Relaxed structures from a DFT study of Ti at the coincidence interface of Mo(110) with O-terminated α-quartz SiO2(0001)

They can include metastable forms and reference structures, such as a clean host or a free molecule. Learned potentials proposed many of the starting structures, and made any amorphous part.

A periodic cell (Mo100O72Si30Ti), relaxed in r2SCAN with the first 35 atoms held:
203
Lattice="-5.4572 7.7176 0 -11.8239 -5.1451 0 0.0711 -0.8247 23.7967" pbc="T T T"
Mo -11.497 -1.322 0.016
Mo -6.066 6.372 0.036
Mo -10.755 -3.882 0.142
Mo -14.227 -1.244 0.085
Mo -3.311 -1.147 0.101
Mo -9.755 1.146 0.109
Mo -10.728 4.047 0.104
Mo -8.928 -1.288 0.152
Mo -15.163 1.236 0.177
Mo -4.249 1.394 0.173
Mo -5.194 3.97 0.153
Si -12.531 -2.792 21.05
Si -7.523 -2.19 21.165
Si -2.848 -1.933 21.163
Si -14.877 1.474 21.179
Si -10.098 1.715 21.177
Si -5.642 1.717 21.191
O -11.284 -2.181 21.86
O -13.486 1.748 22.001
O -7.02 1.66 22.048
O -8.462 -3.113 22.134
O -4.182 -2.129 22.053
O -1.855 1.932 22.136
O -6.837 -1.115 22.19
O -10.925 0.724 22.181
O -9.459 2.805 22.216
O -1.784 -1.354 22.317
O -4.506 1.902 22.337
O -16.039 1.476 22.351
Mo -13.236 3.101 23.634
Mo -7.103 0.399 23.694
Mo -1.542 0.508 23.728
Mo -12.432 0.595 23.664
Mo -7.851 2.904 23.659
Mo -5.852 -2.061 23.792
Mo -11.585 2.619 2.143
Mo -11.581 -5.106 2.21
Mo -9.724 -2.567 2.226
Mo -13.321 0.013 2.231
Mo -10.666 0.044 2.243
Mo -7.889 -0.005 2.248
Mo -5.202 0.037 2.21
Mo -14.246 2.587 2.199
Mo -8.793 2.591 2.158
Mo -6.119 2.616 2.205
Mo -3.339 2.593 2.227
Mo -9.714 5.156 2.215
Mo -7.017 5.182 2.212
Mo -12.468 -2.544 2.256
Mo -7.019 -2.511 2.251
Mo -2.428 0.028 2.282
Mo -4.251 5.175 2.263
Mo -6.08 -1.275 4.448
Mo -9.741 1.319 4.44
Mo -10.622 3.879 4.436
Mo -7.913 3.88 4.448
Mo -10.628 -3.839 4.47
Mo -14.267 -1.256 4.483
Mo -11.543 -1.279 4.481
Mo -3.366 -1.255 4.466
Mo -8.832 -1.243 4.466
Mo -15.18 1.314 4.461
Mo -12.446 1.318 4.461
Mo -7.004 1.311 4.453
Mo -4.273 1.311 4.476
Mo -1.541 1.312 4.467
Mo -13.354 3.881 4.452
Mo -5.182 3.873 4.465
Mo -6.085 6.443 4.472
Mo -11.541 -5.105 6.683
Mo -9.725 -2.554 6.694
Mo -12.443 -2.547 6.697
Mo -6.995 -2.549 6.673
Mo -13.363 0.002 6.687
Mo -10.645 0.026 6.7
Mo -7.908 0.018 6.668
Mo -5.178 0.038 6.689
Mo -2.433 0.023 6.691
Mo -14.276 2.597 6.686
Mo -11.551 2.595 6.688
Mo -8.821 2.604 6.676
Mo -6.088 2.605 6.685
Mo -3.357 2.593 6.697
Mo -9.731 5.165 6.684
Mo -6.989 5.17 6.689
Mo -4.263 5.165 6.692
Mo -10.615 -3.818 8.929
Mo -14.267 -1.269 8.928
Mo -6.078 -1.281 8.909
Mo -3.367 -1.263 8.906
Mo -8.863 -1.239 8.907
Mo -15.177 1.317 8.894
Mo -12.455 1.313 8.881
Mo -9.724 1.309 8.918
Mo -7.024 1.337 8.893
Mo -4.208 1.286 8.915
Mo -13.371 3.877 8.946
Mo -10.619 3.872 8.946
Mo -7.928 3.901 8.934
Mo -6.08 6.454 8.868
Mo -11.564 -1.268 9.02
Mo -1.518 1.316 9.002
Mo -5.154 3.875 8.967
Mo -11.541 2.466 10.95
Mo -7.026 5.304 10.942
Mo -11.48 -5.135 11.025
Mo -7.898 -0.007 10.962
Mo -13.439 0.066 11.048
Mo -5.224 0.068 10.954
Mo -6.054 2.431 11.01
Mo -7.124 -2.393 11.098
Mo -2.265 0.031 11.143
Mo -14.226 2.6 11.14
Mo -4.301 5.227 11.126
Mo -9.568 -2.492 11.234
Mo -10.81 -0.016 11.204
Mo -9.768 4.97 11.249
Ti -3.403 2.583 11.286
Mo -8.803 2.743 11.26
O -10.195 -4.124 12.519
O -14.703 -0.985 12.503
O -4.123 -0.853 12.483
O -8.943 0.808 12.568
O -12.722 2.695 12.711
O -7.212 2.848 12.73
O -5.815 5.058 12.66
O -5.897 -2.82 12.78
O -0.638 0.117 12.834
O -2.998 1.352 12.768
O -10.175 -1.378 12.876
O -12.443 -0.019 12.855
Si -13.578 -0.771 13.727
Si -9.315 -0.285 13.735
Si -3.687 0.184 13.674
Si -11.945 3.7 13.723
Si -6.466 3.961 13.655
Si -11.171 -4.714 13.758
O -13.063 -2.17 14.299
O -15.765 1.757 14.296
O -8.015 -0.911 14.468
O -10.748 2.955 14.528
O -5.284 3.238 14.482
O -4.929 0.666 14.579
O -2.637 -0.526 14.661
O -7.492 4.625 14.696
O -7.554 -3.462 14.809
O -10.213 0.401 14.879
O -14.189 -0.06 15.032
O -11.493 -3.925 15.129
Si -5.381 1.948 15.447
Si -7.799 -2.069 15.587
Si -15.218 1.03 15.623
Si -10.525 1.79 15.633
Si -8.051 5.855 15.561
Si -12.501 -2.782 15.675
O -4.064 -2.286 16.042
O -6.877 1.715 15.978
O -4.65 5.518 16.399
O -9.109 -2.192 16.494
O -6.551 -1.746 16.54
O -11.854 1.577 16.493
O -11.672 -1.747 16.599
O -1.879 1.816 16.605
O -9.326 2.17 16.641
O -14.417 1.957 16.681
O -4.452 2.236 16.712
O -7.141 6.19 16.842
Si -5.118 -1.983 17.218
Si -7.86 1.895 17.243
Si -10.333 -1.905 17.492
Si -13.045 1.827 17.534
Si -5.686 6.063 17.516
Si -3.094 2.323 17.551
O -4.713 -0.618 17.967
O -11.544 -5.383 18.052
O -14.733 -1.312 18.078
O -7.782 0.55 18.143
O -7.452 3.155 18.167
O -10.551 4.499 18.261
O -10.105 -0.552 18.351
O -12.795 3.201 18.356
O -10.43 -3.119 18.532
O -13.089 0.609 18.59
O -3.249 1.378 18.843
O -5.79 5.083 18.781
Si -10.951 -4.46 19.225
Si -8.779 -0.166 19.203
Si -13.915 -0.591 19.274
Si -4.088 0.076 19.274
Si -11.528 3.67 19.252
Si -6.689 3.897 19.38
O -8.207 -1.512 19.87
O -10.864 2.366 19.915
O -12.975 -1.692 19.955
O -3.007 -0.873 19.981
O -15.188 2.579 20.044
O -5.658 2.94 20.15
O -12.141 -4.15 20.264
O -5.292 0.409 20.303
O -14.865 0.035 20.429
O -8.986 0.832 20.432
O -6.402 -3.124 20.51
O -7.753 4.434 20.472

A periodic cell (Mo100O72Si30Ti), relaxed in r2SCAN with the first 35 atoms held:
203
Lattice="-5.4572 7.7176 0 -11.8239 -5.1451 0 0.0711 -0.8247 23.7967" pbc="T T T"
Mo -11.497 -1.322 0.016
Mo -6.066 6.372 0.036
Mo -10.755 -3.882 0.142
Mo -14.227 -1.244 0.085
Mo -3.311 -1.147 0.101
Mo -9.755 1.146 0.109
Mo -10.728 4.047 0.104
Mo -8.928 -1.288 0.152
Mo -15.163 1.236 0.177
Mo -4.249 1.394 0.173
Mo -5.194 3.97 0.153
Si -12.531 -2.792 21.05
Si -7.523 -2.19 21.165
Si -2.848 -1.933 21.163
Si -14.877 1.474 21.179
Si -10.098 1.715 21.177
Si -5.642 1.717 21.191
O -11.284 -2.181 21.86
O -13.486 1.748 22.001
O -7.02 1.66 22.048
O -8.462 -3.113 22.134
O -4.182 -2.129 22.053
O -1.855 1.932 22.136
O -6.837 -1.115 22.19
O -10.925 0.724 22.181
O -9.459 2.805 22.216
O -1.784 -1.354 22.317
O -4.506 1.902 22.337
O -16.039 1.476 22.351
Mo -13.236 3.101 23.634
Mo -7.103 0.399 23.694
Mo -1.542 0.508 23.728
Mo -12.432 0.595 23.664
Mo -7.851 2.904 23.659
Mo -5.852 -2.061 23.792
Mo -11.586 2.618 2.145
Mo -11.581 -5.105 2.209
Mo -9.724 -2.566 2.228
Mo -13.321 0.015 2.232
Mo -10.665 0.045 2.244
Mo -5.202 0.036 2.208
Mo -14.25 2.586 2.201
Mo -8.795 2.591 2.156
Mo -6.119 2.615 2.205
Mo -3.338 2.594 2.225
Mo -9.716 5.157 2.216
Mo -7.019 5.182 2.211
Mo -12.468 -2.542 2.257
Mo -7.02 -2.512 2.252
Mo -7.89 -0.006 2.25
Mo -2.427 0.028 2.281
Mo -4.253 5.173 2.263
Mo -9.741 1.318 4.444
Mo -7.006 1.312 4.448
Mo -10.624 3.876 4.438
Mo -7.915 3.877 4.447
Mo -10.63 -3.837 4.476
Mo -14.27 -1.254 4.479
Mo -11.543 -1.277 4.483
Mo -6.082 -1.275 4.454
Mo -3.366 -1.257 4.464
Mo -8.833 -1.245 4.47
Mo -15.184 1.319 4.461
Mo -12.448 1.316 4.459
Mo -4.272 1.308 4.475
Mo -1.541 1.313 4.466
Mo -13.355 3.882 4.455
Mo -5.183 3.874 4.463
Mo -6.086 6.442 4.475
Mo -11.543 -5.095 6.688
Mo -7.004 -2.554 6.679
Mo -12.458 -2.542 6.698
Mo -9.724 -2.549 6.701
Mo -13.364 0.013 6.683
Mo -10.646 0.028 6.695
Mo -7.909 0.01 6.681
Mo -5.18 0.029 6.678
Mo -2.434 0.024 6.697
Mo -14.276 2.596 6.686
Mo -11.556 2.598 6.694
Mo -8.815 2.598 6.68
Mo -6.095 2.599 6.682
Mo -3.355 2.597 6.692
Mo -9.725 5.159 6.682
Mo -6.994 5.172 6.684
Mo -4.262 5.164 6.694
Mo -10.636 -3.819 8.919
Mo -14.289 -1.274 8.944
Mo -6.068 -1.297 8.901
Mo -3.361 -1.266 8.91
Mo -8.872 -1.245 8.931
Mo -15.185 1.308 8.895
Mo -12.46 1.314 8.877
Mo -9.718 1.306 8.917
Mo -7.013 1.324 8.904
Mo -4.218 1.279 8.893
Mo -10.622 3.863 8.933
Mo -5.17 3.893 8.933
Mo -6.084 6.453 8.875
Mo -11.569 -1.256 9.019
Mo -1.519 1.325 9.005
Mo -13.39 3.897 8.982
Mo -7.93 3.89 8.95
Mo -5.186 0.035 10.947
Mo -11.519 2.48 10.95
Mo -7.003 5.311 10.94
Mo -11.47 -5.122 11.026
Mo -7.863 -0.044 10.971
Mo -5.965 2.428 11.046
Mo -7.035 -2.396 11.071
Mo -13.422 0.092 11.052
Mo -14.237 2.56 11.144
Mo -4.302 5.177 11.124
Mo -10.802 0.029 11.185
Mo -2.265 0.065 11.162
Mo -3.529 2.542 11.213
Mo -8.803 2.765 11.245
Ti -9.711 -2.525 11.306
Mo -9.77 4.995 11.264
O -10.212 -4.093 12.52
O -14.697 -0.96 12.505
O -4.096 -0.829 12.499
O -8.931 0.821 12.551
O -12.716 2.771 12.674
O -7.193 2.865 12.701
O -5.804 5.08 12.682
O -5.863 -2.777 12.821
O -10.15 -1.351 12.826
O -0.628 0.094 12.835
O -2.945 1.377 12.828
O -12.443 0.027 12.868
Si -13.572 -0.756 13.725
Si -9.308 -0.269 13.719
Si -3.667 0.207 13.697
Si -11.932 3.732 13.727
Si -6.467 3.973 13.655
Si -11.171 -4.717 13.763
O -13.008 -2.142 14.28
O -15.723 1.781 14.292
O -8.018 -0.907 14.458
O -10.757 2.947 14.524
O -5.298 3.243 14.493
O -4.916 0.676 14.6
O -2.628 -0.526 14.681
O -7.516 4.617 14.688
O -7.549 -3.452 14.816
O -10.213 0.402 14.866
O -14.198 -0.077 15.043
O -11.514 -3.942 15.137
Si -5.395 1.954 15.459
Si -7.804 -2.057 15.587
Si -15.216 1.03 15.623
Si -10.533 1.785 15.629
Si -8.065 5.845 15.563
Si -12.509 -2.778 15.668
O -4.085 -2.287 16.033
O -6.896 1.71 15.972
O -4.669 5.535 16.377
O -9.121 -2.183 16.482
O -6.564 -1.729 16.549
O -11.864 1.563 16.484
O -11.685 -1.761 16.615
O -1.921 1.84 16.564
O -9.341 2.167 16.645
O -14.422 1.946 16.696
O -4.492 2.256 16.742
O -7.162 6.16 16.855
Si -5.127 -1.975 17.217
Si -7.872 1.894 17.243
Si -10.338 -1.911 17.496
Si -13.044 1.82 17.538
Si -3.112 2.336 17.546
Si -5.698 6.06 17.512
O -4.708 -0.612 17.963
O -11.566 -5.383 18.052
O -14.738 -1.302 18.08
O -7.792 0.549 18.142
O -7.458 3.152 18.167
O -10.557 4.509 18.262
O -10.112 -0.561 18.358
O -12.789 3.197 18.353
O -10.42 -3.131 18.529
O -13.081 0.607 18.599
O -3.238 1.379 18.833
O -5.78 5.072 18.773
Si -10.956 -4.466 19.222
Si -8.784 -0.169 19.204
Si -13.915 -0.592 19.278
Si -4.082 0.08 19.27
Si -11.527 3.672 19.252
Si -6.689 3.895 19.376
O -8.204 -1.514 19.868
O -10.856 2.369 19.911
O -12.975 -1.698 19.95
O -3.005 -0.869 19.983
O -15.191 2.569 20.035
O -5.66 2.939 20.15
O -12.138 -4.151 20.267
O -5.287 0.413 20.299
O -14.861 0.031 20.436
O -8.988 0.826 20.436
O -6.404 -3.129 20.514
O -7.752 4.438 20.467

A periodic cell (Mo100O72Si30Ti), relaxed in r2SCAN with the first 35 atoms held:
203
Lattice="-5.4572 7.7176 0 -11.8239 -5.1451 0 0.0711 -0.8247 23.7967" pbc="T T T"
Mo -11.497 -1.322 0.016
Mo -6.066 6.372 0.036
Mo -10.755 -3.882 0.142
Mo -14.227 -1.244 0.085
Mo -3.311 -1.147 0.101
Mo -9.755 1.146 0.109
Mo -10.728 4.047 0.104
Mo -8.928 -1.288 0.152
Mo -15.163 1.236 0.177
Mo -4.249 1.394 0.173
Mo -5.194 3.97 0.153
Si -12.531 -2.792 21.05
Si -7.523 -2.19 21.165
Si -2.848 -1.933 21.163
Si -14.877 1.474 21.179
Si -10.098 1.715 21.177
Si -5.642 1.717 21.191
O -11.284 -2.181 21.86
O -13.486 1.748 22.001
O -7.02 1.66 22.048
O -8.462 -3.113 22.134
O -4.182 -2.129 22.053
O -1.855 1.932 22.136
O -6.837 -1.115 22.19
O -10.925 0.724 22.181
O -9.459 2.805 22.216
O -1.784 -1.354 22.317
O -4.506 1.902 22.337
O -16.039 1.476 22.351
Mo -13.236 3.101 23.634
Mo -7.103 0.399 23.694
Mo -1.542 0.508 23.728
Mo -12.432 0.595 23.664
Mo -7.851 2.904 23.659
Mo -5.852 -2.061 23.792
Mo -11.587 2.618 2.144
Mo -11.581 -5.106 2.21
Mo -9.724 -2.567 2.228
Mo -7.019 -2.511 2.249
Mo -13.322 0.013 2.233
Mo -10.667 0.045 2.242
Mo -7.891 -0.006 2.249
Mo -5.203 0.038 2.208
Mo -14.248 2.586 2.201
Mo -8.794 2.592 2.157
Mo -6.121 2.616 2.205
Mo -3.339 2.594 2.227
Mo -9.716 5.157 2.215
Mo -7.019 5.182 2.211
Mo -12.469 -2.544 2.258
Mo -2.427 0.028 2.283
Mo -4.253 5.175 2.264
Mo -9.742 1.32 4.442
Mo -7.004 1.315 4.449
Mo -10.621 3.879 4.437
Mo -7.916 3.88 4.447
Mo -10.629 -3.84 4.476
Mo -14.27 -1.252 4.482
Mo -11.538 -1.28 4.487
Mo -6.081 -1.275 4.451
Mo -3.365 -1.256 4.465
Mo -8.832 -1.241 4.46
Mo -15.183 1.317 4.461
Mo -12.445 1.316 4.462
Mo -4.272 1.311 4.472
Mo -1.542 1.315 4.465
Mo -13.357 3.882 4.458
Mo -5.185 3.878 4.467
Mo -6.086 6.444 4.48
Mo -11.549 -5.107 6.686
Mo -9.729 -2.561 6.709
Mo -7.001 -2.552 6.669
Mo -12.459 -2.541 6.694
Mo -13.363 0.01 6.689
Mo -10.644 0.024 6.701
Mo -7.914 0.013 6.672
Mo -5.18 0.031 6.676
Mo -2.438 0.029 6.695
Mo -14.27 2.59 6.683
Mo -11.552 2.596 6.689
Mo -8.819 2.603 6.679
Mo -6.094 2.605 6.678
Mo -3.357 2.598 6.694
Mo -9.725 5.162 6.687
Mo -6.994 5.177 6.693
Mo -4.26 5.168 6.701
Mo -10.604 -3.793 8.897
Mo -14.284 -1.274 8.938
Mo -6.074 -1.286 8.902
Mo -3.368 -1.254 8.915
Mo -8.856 -1.227 8.912
Mo -15.197 1.319 8.921
Mo -12.455 1.307 8.886
Mo -9.724 1.314 8.924
Mo -7.011 1.331 8.895
Mo -4.226 1.286 8.889
Mo -10.625 3.874 8.943
Mo -7.927 3.901 8.946
Mo -5.176 3.896 8.935
Mo -6.072 6.471 8.897
Mo -11.569 -1.258 9.024
Mo -1.517 1.318 9.011
Mo -13.361 3.875 8.951
Mo -5.197 0.028 10.948
Mo -7.009 5.31 10.933
Mo -7.885 0.002 10.959
Mo -5.979 2.424 11.044
Mo -11.543 2.468 10.957
Ti -11.456 -4.994 11.054
Mo -7.114 -2.395 11.094
Mo -13.424 0.075 11.052
Mo -2.31 0.06 11.135
Mo -14.233 2.592 11.13
Mo -4.297 5.129 11.11
Mo -9.582 -2.489 11.229
Mo -10.813 -0.023 11.216
Mo -3.534 2.568 11.214
Mo -8.816 2.763 11.248
Mo -9.788 4.966 11.275
O -10.209 -4.107 12.515
O -14.69 -0.958 12.514
O -4.137 -0.85 12.521
O -8.922 0.82 12.571
O -12.721 2.711 12.712
O -7.193 2.881 12.695
O -5.799 5.093 12.666
O -5.898 -2.808 12.796
O -0.625 0.083 12.755
O -2.966 1.365 12.806
O -10.154 -1.367 12.875
O -12.423 -0.007 12.857
Si -6.459 3.987 13.646
Si -11.192 -4.734 13.727
Si -13.563 -0.756 13.729
Si -9.297 -0.273 13.737
Si -3.681 0.2 13.691
Si -11.945 3.705 13.732
O -13.042 -2.153 14.293
O -15.767 1.754 14.278
O -8.002 -0.908 14.47
O -10.747 2.957 14.532
O -5.295 3.253 14.488
O -4.919 0.684 14.602
O -2.626 -0.515 14.674
O -7.508 4.633 14.675
O -7.551 -3.46 14.82
O -10.199 0.406 14.882
O -14.172 -0.043 15.035
O -11.547 -3.966 15.105
Si -5.394 1.965 15.457
Si -7.796 -2.065 15.592
Si -15.216 1.041 15.612
Si -10.527 1.792 15.636
Si -8.055 5.856 15.558
Si -12.517 -2.798 15.665
O -4.07 -2.282 16.038
O -6.895 1.724 15.971
O -4.645 5.527 16.391
O -9.113 -2.189 16.488
O -11.862 1.569 16.485
O -11.677 -1.783 16.602
O -6.555 -1.743 16.553
O -1.917 1.824 16.58
O -14.422 1.972 16.675
O -9.339 2.176 16.656
O -4.488 2.262 16.738
O -7.142 6.168 16.843
Si -5.117 -1.98 17.22
Si -7.868 1.898 17.246
Si -10.335 -1.916 17.492
Si -13.049 1.831 17.529
Si -5.684 6.06 17.512
Si -3.111 2.333 17.55
O -4.707 -0.614 17.966
O -11.555 -5.381 18.05
O -14.734 -1.306 18.081
O -7.789 0.548 18.14
O -7.452 3.153 18.171
O -10.112 -0.561 18.35
O -12.789 3.204 18.349
O -10.545 4.504 18.266
O -10.418 -3.127 18.535
O -13.096 0.615 18.588
O -3.248 1.382 18.841
O -5.781 5.078 18.777
Si -10.953 -4.464 19.223
Si -8.785 -0.169 19.2
Si -13.914 -0.589 19.276
Si -4.085 0.079 19.274
Si -11.526 3.672 19.25
Si -6.685 3.897 19.379
O -8.209 -1.512 19.871
O -10.865 2.367 19.916
O -12.971 -1.691 19.954
O -3.006 -0.869 19.984
O -15.19 2.573 20.04
O -5.656 2.941 20.152
O -12.14 -4.15 20.265
O -5.291 0.411 20.302
O -14.862 0.032 20.435
O -8.989 0.83 20.43
O -6.403 -3.124 20.51
O -7.75 4.438 20.47

A periodic cell (Mo100O72Si30Ti), relaxed in r2SCAN with the first 35 atoms held:
203
Lattice="-5.4572 7.7176 0 -11.8239 -5.1451 0 0.0711 -0.8247 23.7967" pbc="T T T"
Mo -11.497 -1.322 0.016
Mo -6.066 6.372 0.036
Mo -10.755 -3.882 0.142
Mo -14.227 -1.244 0.085
Mo -3.311 -1.147 0.101
Mo -9.755 1.146 0.109
Mo -10.728 4.047 0.104
Mo -8.928 -1.288 0.152
Mo -15.163 1.236 0.177
Mo -4.249 1.394 0.173
Mo -5.194 3.97 0.153
Si -12.531 -2.792 21.05
Si -7.523 -2.19 21.165
Si -2.848 -1.933 21.163
Si -14.877 1.474 21.179
Si -10.098 1.715 21.177
Si -5.642 1.717 21.191
O -11.284 -2.181 21.86
O -13.486 1.748 22.001
O -7.02 1.66 22.048
O -8.462 -3.113 22.134
O -4.182 -2.129 22.053
O -1.855 1.932 22.136
O -6.837 -1.115 22.19
O -10.925 0.724 22.181
O -9.459 2.805 22.216
O -1.784 -1.354 22.317
O -4.506 1.902 22.337
O -16.039 1.476 22.351
Mo -13.236 3.101 23.634
Mo -7.103 0.399 23.694
Mo -1.542 0.508 23.728
Mo -12.432 0.595 23.664
Mo -7.851 2.904 23.659
Mo -5.852 -2.061 23.792
Mo -11.587 2.619 2.142
Mo -11.581 -5.104 2.212
Mo -9.725 -2.566 2.227
Mo -13.323 0.014 2.232
Mo -10.667 0.044 2.244
Mo -7.889 -0.005 2.25
Mo -5.203 0.037 2.208
Mo -14.249 2.586 2.198
Mo -8.796 2.592 2.155
Mo -6.119 2.616 2.205
Mo -3.338 2.594 2.226
Mo -9.715 5.157 2.215
Mo -7.019 5.182 2.209
Mo -12.468 -2.543 2.253
Mo -7.021 -2.512 2.251
Mo -2.427 0.029 2.283
Mo -4.254 5.175 2.264
Mo -9.745 1.322 4.437
Mo -7.008 1.315 4.449
Mo -10.625 3.879 4.437
Mo -7.916 3.883 4.445
Mo -10.631 -3.838 4.472
Mo -14.269 -1.256 4.48
Mo -11.544 -1.276 4.482
Mo -6.081 -1.272 4.452
Mo -3.367 -1.255 4.462
Mo -8.835 -1.244 4.462
Mo -15.185 1.317 4.464
Mo -12.453 1.316 4.458
Mo -4.272 1.309 4.474
Mo -1.541 1.314 4.468
Mo -13.356 3.884 4.451
Mo -5.183 3.874 4.462
Mo -6.087 6.445 4.481
Mo -11.55 -5.104 6.69
Mo -9.73 -2.552 6.697
Mo -12.458 -2.548 6.704
Mo -7.003 -2.546 6.664
Mo -13.364 0.013 6.683
Mo -10.648 0.029 6.696
Mo -7.915 0.019 6.665
Mo -5.179 0.033 6.678
Mo -2.444 0.018 6.71
Mo -14.278 2.601 6.685
Mo -11.551 2.603 6.687
Mo -8.826 2.602 6.674
Mo -6.097 2.605 6.671
Mo -3.355 2.594 6.697
Mo -9.724 5.165 6.682
Mo -6.996 5.168 6.68
Mo -4.258 5.165 6.689
Mo -10.627 -3.812 8.932
Mo -14.285 -1.274 8.947
Mo -6.067 -1.287 8.895
Mo -3.345 -1.271 8.926
Mo -8.857 -1.229 8.903
Mo -15.191 1.321 8.89
Mo -12.455 1.32 8.883
Mo -9.73 1.306 8.91
Mo -7.018 1.337 8.878
Mo -4.23 1.276 8.899
Mo -13.374 3.878 8.933
Mo -10.636 3.879 8.937
Mo -5.174 3.899 8.914
Mo -6.084 6.453 8.875
Mo -11.553 -1.255 9.015
Mo -1.527 1.313 9.007
Mo -7.961 3.902 8.957
Mo -11.504 -5.137 11.018
Mo -7.094 -2.432 11.044
Mo -7.815 0.03 10.983
Mo -5.242 0.034 10.96
Mo -13.445 0.109 11.029
Mo -11.52 2.478 10.993
Mo -5.997 2.52 10.976
Mo -6.914 5.259 11.035
Mo -4.314 5.186 11.142
Mo -9.558 -2.456 11.203
Mo -10.838 -0.038 11.234
Mo -2.292 0.022 11.188
Mo -8.92 2.464 11.17
Mo -3.558 2.517 11.204
Mo -14.227 2.6 11.15
Ti -9.794 5.191 11.319
O -7.3 3.378 12.421
O -10.202 -4.071 12.495
O -14.706 -0.972 12.483
O -4.168 -0.874 12.551
O -5.862 -2.995 12.682
O -8.597 0.917 12.733
O -12.402 -0.105 12.803
O -0.637 0.185 12.825
O -3.012 1.35 12.841
O -12.744 2.59 12.759
O -5.678 5.25 12.828
O -10.038 -1.258 12.855
Si -6.442 4.092 13.641
Si -11.161 -4.667 13.747
Si -13.577 -0.785 13.694
Si -3.691 0.17 13.72
Si -11.951 3.624 13.722
Si -9.16 -0.215 13.761
O -13.067 -2.167 14.3
O -15.7 1.842 14.28
O -5.392 3.084 14.314
O -7.922 -0.926 14.518
O -10.739 2.941 14.556
O -2.608 -0.554 14.665
O -4.921 0.587 14.673
O -7.541 -3.478 14.788
O -7.454 4.609 14.77
O -10.119 0.415 14.893
O -14.181 -0.034 14.982
O -11.505 -3.915 15.136
Si -5.422 1.917 15.428
Si -7.785 -2.11 15.609
Si -15.199 1.06 15.589
Si -8.042 5.854 15.601
Si -12.517 -2.777 15.68
Si -10.501 1.777 15.658
O -6.905 1.696 15.985
O -4.062 -2.292 16.053
O -4.663 5.555 16.332
O -9.128 -2.223 16.468
O -11.845 1.521 16.484
O -11.689 -1.751 16.614
O -6.563 -1.835 16.607
O -1.914 1.826 16.589
O -4.478 2.346 16.648
O -14.4 1.941 16.686
O -9.338 2.187 16.695
O -7.146 6.201 16.887
Si -5.106 -2.01 17.244
Si -7.862 1.897 17.266
Si -10.334 -1.912 17.484
Si -13.025 1.809 17.532
Si -3.132 2.355 17.521
Si -5.664 6.069 17.503
O -11.519 -5.383 18.049
O -4.722 -0.627 17.968
O -14.738 -1.291 18.069
O -7.769 0.55 18.159
O -7.426 3.159 18.168
O -10.09 -0.554 18.331
O -12.759 3.197 18.325
O -10.497 4.487 18.3
O -10.423 -3.113 18.539
O -13.078 0.61 18.607
O -3.306 1.396 18.8
O -5.74 5.068 18.755
Si -10.943 -4.456 19.227
Si -8.778 -0.17 19.204
Si -13.918 -0.591 19.275
Si -4.1 0.079 19.27
Si -11.515 3.664 19.254
Si -6.661 3.907 19.374
O -8.213 -1.517 19.872
O -10.874 2.354 19.92
O -12.985 -1.701 19.951
O -3.013 -0.85 19.994
O -15.18 2.584 20.046
O -5.645 2.948 20.16
O -12.138 -4.15 20.26
O -5.305 0.411 20.299
O -14.869 0.035 20.429
O -8.989 0.829 20.431
O -6.408 -3.128 20.505
O -7.734 4.455 20.451
